Relaxed structures from a DFT study of Ge on Ta's site in Ta (Im-3m)

They can include metastable forms and reference structures, such as a clean host or a free molecule. Learned potentials proposed many of the starting structures, and made any amorphous part.

A periodic cell (GeTa215), relaxed in r2SCAN:
216
Lattice="-9.9163 9.9163 9.9163 9.9163 -9.9163 9.9163 9.9163 9.9163 -9.9163" pbc="T T T"
Ta 8.26 8.26 -8.26
Ta 6.606 6.606 -6.606
Ta 9.916 6.617 -6.617
Ta 6.617 9.916 -6.617
Ta 4.958 4.958 -4.958
Ta 8.267 4.96 -4.96
Ta 11.566 4.96 -4.96
Ta 4.96 8.267 -4.96
Ta 8.267 8.267 -4.969
Ta 4.96 11.566 -4.96
Ta 3.311 3.311 -3.311
Ta 6.607 3.302 -3.302
Ta 9.916 3.306 -3.306
Ta 13.226 3.302 -3.302
Ta 3.302 6.607 -3.302
Ta 6.615 6.615 -3.31
Ta 9.916 6.613 -3.309
Ta 3.306 9.916 -3.306
Ta 6.613 9.916 -3.309
Ta 3.302 13.226 -3.302
Ta 1.656 1.656 -1.656
Ta 8.263 1.654 -1.654
Ta 11.569 1.654 -1.654
Ta 8.263 4.958 -1.653
Ta 11.569 4.958 -1.653
Ta 1.654 8.263 -1.654
Ta 4.958 8.263 -1.653
Ta 8.263 8.263 -1.653
Ta 1.654 11.569 -1.654
Ta 4.958 11.569 -1.653
Ta 4.948 1.649 -1.649
Ta 14.885 1.649 -1.649
Ta 1.649 4.948 -1.649
Ta 4.956 4.956 -1.65
Ta 1.649 14.885 -1.649
Ge 0 0 0
Ta 3.307 0 0
Ta 6.624 0 0
Ta 9.916 0 0
Ta 13.209 0 0
Ta 16.526 0 0
Ta 0 3.307 0
Ta 3.3 3.3 0
Ta 6.607 3.303 0
Ta 9.916 3.306 0
Ta 13.225 3.303 0
Ta 0 6.624 0
Ta 3.303 6.607 0
Ta 6.61 6.61 0
Ta 9.916 6.61 0
Ta 0 9.916 0
Ta 3.306 9.916 0
Ta 6.61 9.916 0
Ta 0 13.209 0
Ta 3.303 13.225 0
Ta 0 16.526 0
Ta 4.948 -1.649 1.649
Ta 14.885 -1.649 1.649
Ta 4.948 1.649 1.649
Ta 14.885 1.649 1.649
Ta -1.649 4.948 1.649
Ta 1.649 4.948 1.649
Ta 4.956 4.956 1.65
Ta -1.649 14.885 1.649
Ta 1.649 14.885 1.649
Ta 1.656 -1.656 1.656
Ta 8.263 -1.654 1.654
Ta 11.569 -1.654 1.654
Ta -1.656 1.656 1.656
Ta 1.656 1.656 1.656
Ta 8.263 1.654 1.654
Ta 11.569 1.654 1.654
Ta 8.263 4.958 1.653
Ta 11.569 4.958 1.653
Ta -1.654 8.263 1.654
Ta 1.654 8.263 1.654
Ta 4.958 8.263 1.653
Ta 8.263 8.263 1.653
Ta -1.654 11.569 1.654
Ta 1.654 11.569 1.654
Ta 4.958 11.569 1.653
Ta 3.311 -3.311 3.311
Ta 6.607 -3.302 3.302
Ta 9.916 -3.306 3.306
Ta 13.226 -3.302 3.302
Ta 0 0 3.307
Ta 3.3 0 3.3
Ta 6.607 0 3.303
Ta 9.916 0 3.306
Ta 13.225 0 3.303
Ta -3.311 3.311 3.311
Ta 0 3.3 3.3
Ta 3.311 3.311 3.311
Ta 6.607 3.302 3.302
Ta 9.916 3.306 3.306
Ta 13.226 3.302 3.302
Ta -3.302 6.607 3.302
Ta 0 6.607 3.303
Ta 3.302 6.607 3.302
Ta 6.615 6.615 3.31
Ta 9.916 6.613 3.309
Ta -3.306 9.916 3.306
Ta 0 9.916 3.306
Ta 3.306 9.916 3.306
Ta 6.613 9.916 3.309
Ta -3.302 13.226 3.302
Ta 0 13.225 3.303
Ta 3.302 13.226 3.302
Ta 1.649 -1.649 4.948
Ta -1.649 1.649 4.948
Ta 1.649 1.649 4.948
Ta 4.958 -4.958 4.958
Ta 8.267 -4.96 4.96
Ta 11.566 -4.96 4.96
Ta 8.263 -1.653 4.958
Ta 11.569 -1.653 4.958
Ta 4.956 -1.65 4.956
Ta 4.956 1.65 4.956
Ta 8.263 1.653 4.958
Ta 11.569 1.653 4.958
Ta -4.958 4.958 4.958
Ta -1.65 4.956 4.956
Ta 1.65 4.956 4.956
Ta 4.958 4.958 4.958
Ta 8.267 4.96 4.96
Ta 11.566 4.96 4.96
Ta -4.96 8.267 4.96
Ta -1.653 8.263 4.958
Ta 1.653 8.263 4.958
Ta 4.96 8.267 4.96
Ta 8.267 8.267 4.969
Ta -4.96 11.566 4.96
Ta -1.653 11.569 4.958
Ta 1.653 11.569 4.958
Ta 4.96 11.566 4.96
Ta 6.606 -6.606 6.606
Ta 9.916 -6.617 6.617
Ta 3.302 -3.302 6.607
Ta 6.615 -3.31 6.615
Ta 9.916 -3.309 6.613
Ta 0 0 6.624
Ta 3.303 0 6.607
Ta 6.61 0 6.61
Ta 9.916 0 6.61
Ta -3.302 3.302 6.607
Ta 0 3.303 6.607
Ta 3.302 3.302 6.607
Ta 6.615 3.31 6.615
Ta 9.916 3.309 6.613
Ta -6.606 6.606 6.606
Ta -3.31 6.615 6.615
Ta 0 6.61 6.61
Ta 3.31 6.615 6.615
Ta 6.606 6.606 6.606
Ta 9.916 6.617 6.617
Ta -6.617 9.916 6.617
Ta -3.309 9.916 6.613
Ta 0 9.916 6.61
Ta 3.309 9.916 6.613
Ta 6.617 9.916 6.617
Ta 8.26 -8.26 8.26
Ta 4.96 -4.96 8.267
Ta 8.267 -4.969 8.267
Ta 1.654 -1.654 8.263
Ta 4.958 -1.653 8.263
Ta 8.263 -1.653 8.263
Ta -1.654 1.654 8.263
Ta 1.654 1.654 8.263
Ta 4.958 1.653 8.263
Ta 8.263 1.653 8.263
Ta -4.96 4.96 8.267
Ta -1.653 4.958 8.263
Ta 1.653 4.958 8.263
Ta 4.96 4.96 8.267
Ta 8.267 4.969 8.267
Ta -8.26 8.26 8.26
Ta -4.969 8.267 8.267
Ta -1.653 8.263 8.263
Ta 1.653 8.263 8.263
Ta 4.969 8.267 8.267
Ta 8.26 8.26 8.26
Ta 6.617 -6.617 9.916
Ta 3.306 -3.306 9.916
Ta 6.613 -3.309 9.916
Ta 0 0 9.916
Ta 3.306 0 9.916
Ta 6.61 0 9.916
Ta -3.306 3.306 9.916
Ta 0 3.306 9.916
Ta 3.306 3.306 9.916
Ta 6.613 3.309 9.916
Ta -6.617 6.617 9.916
Ta -3.309 6.613 9.916
Ta 0 6.61 9.916
Ta 3.309 6.613 9.916
Ta 6.617 6.617 9.916
Ta 4.96 -4.96 11.566
Ta 1.654 -1.654 11.569
Ta 4.958 -1.653 11.569
Ta -1.654 1.654 11.569
Ta 1.654 1.654 11.569
Ta 4.958 1.653 11.569
Ta -4.96 4.96 11.566
Ta -1.653 4.958 11.569
Ta 1.653 4.958 11.569
Ta 4.96 4.96 11.566
Ta 3.302 -3.302 13.226
Ta 0 0 13.209
Ta 3.303 0 13.225
Ta -3.302 3.302 13.226
Ta 0 3.303 13.225
Ta 3.302 3.302 13.226
Ta 1.649 -1.649 14.885
Ta -1.649 1.649 14.885
Ta 1.649 1.649 14.885
Ta 0 0 16.526
